Relaxed crystal structures

SrSi2O2 (P-3m1), relaxed in r2SCAN:
{"group": "P-3m1", "cell": {"a": 3.883, "c": 6.531}, "sites": [["Sr", "1a", 0, 0, 0], ["Si", "2d", "1/3", "2/3", 0.4359], ["O", "2d", "1/3", "2/3", 0.1817]]}

Y2O2Te (Pnma), relaxed in r2SCAN:
{"group": "Pnma", "cell": {"a": 9.24, "b": 3.87, "c": 10.454}, "sites": [["Te", "4c", 0.2457, 0.25, 0.3149], ["O", "4c", 0.0504, 0.25, 0.5991], ["O", "4c", 0.0963, 0.25, 0.0471], ["Y", "4c", 0.4868, 0.25, 0.6447], ["Y", "4c", 0.3537, 0.25, 0.036]]}

Ac2O2Te (P-3m1), relaxed in r2SCAN:
{"group": "P-3m1", "cell": {"a": 4.302, "c": 7.833}, "sites": [["Te", "1a", 0, 0, 0], ["Ac", "2d", "1/3", "2/3", 0.3001], ["O", "2d", "1/3", "2/3", 0.6164]]}

Y2O2Te (Amm2), relaxed in r2SCAN:
{"group": "Amm2", "cell": {"a": 4.042, "b": 3.937, "c": 12.829}, "sites": [["Te", "2b", 0.5, 0, 0.7323], ["Y", "2a", 0, 0, 0.0902], ["Y", "2b", 0.5, 0, 0.4262], ["O", "2b", 0.5, 0, 0.0082], ["O", "2a", 0, 0, 0.496]]}

La2O2Te (Amm2), relaxed in r2SCAN:
{"group": "Amm2", "cell": {"a": 4.239, "b": 4.181, "c": 13.573}, "sites": [["Te", "2b", 0.5, 0, 0.7323], ["La", "2a", 0, 0, 0.0984], ["La", "2b", 0.5, 0, 0.427], ["O", "2b", 0.5, 0, 0.0098], ["O", "2a", 0, 0, 0.5018]]}

Lu2O2Te (Amm2), relaxed in r2SCAN:
{"group": "Amm2", "cell": {"a": 3.969, "b": 3.849, "c": 12.577}, "sites": [["Te", "2b", 0.5, 0, 0.7323], ["Lu", "2a", 0, 0, 0.0881], ["Lu", "2b", 0.5, 0, 0.4249], ["O", "2b", 0.5, 0, 0.0077], ["O", "2a", 0, 0, 0.494]]}

Lu2O2Te (Amm2), relaxed in PBEsol:
{"group": "Amm2", "cell": {"a": 3.942, "b": 3.822, "c": 12.457}, "sites": [["Te", "2b", 0.5, 0, 0.7323], ["Lu", "2a", 0, 0, 0.0901], ["Lu", "2b", 0.5, 0, 0.4253], ["O", "2b", 0.5, 0, 0.0086], ["O", "2a", 0, 0, 0.4952]]}

Lu2O2Te (Pmmn), relaxed in PBEsol:
{"group": "Pmmn", "origin": 1, "cell": {"a": 3.968, "b": 3.811, "c": 12.423}, "sites": [["Te", "2a", 0, 0, 0.7682], ["Lu", "2a", 0, 0, 0.0835], ["Lu", "2b", 0, 0.5, 0.5811], ["O", "2b", 0, 0.5, -0.0029], ["O", "2a", 0, 0, 0.4859]]}

Lu2O2Te (P21/m), relaxed in PBEsol:
{"group": "P2_1/m", "cell": {"a": 7.476, "b": 3.965, "c": 6.571, "beta": 106.3}, "sites": [["Te", "2e", 0.7397, 0.25, 0.4534], ["Lu", "2e", 0.089, 0.25, 0.8368], ["Lu", "2e", 0.5785, 0.25, 0.8328], ["O", "2e", 0.8789, 0.25, 0.0091], ["O", "2e", 0.3784, 0.25, 0.0219]]}

BaAu2O2 (I41/amd), relaxed in PBEsol:
{"group": "I4_1/amd", "origin": 2, "cell": {"a": 5.937, "c": 10.515}, "sites": [["Ba", "4a", 0, 0.75, 0.125], ["Au", "8d", 0, 0, 0.5], ["O", "8e", 0, 0.25, 0.1196]]}
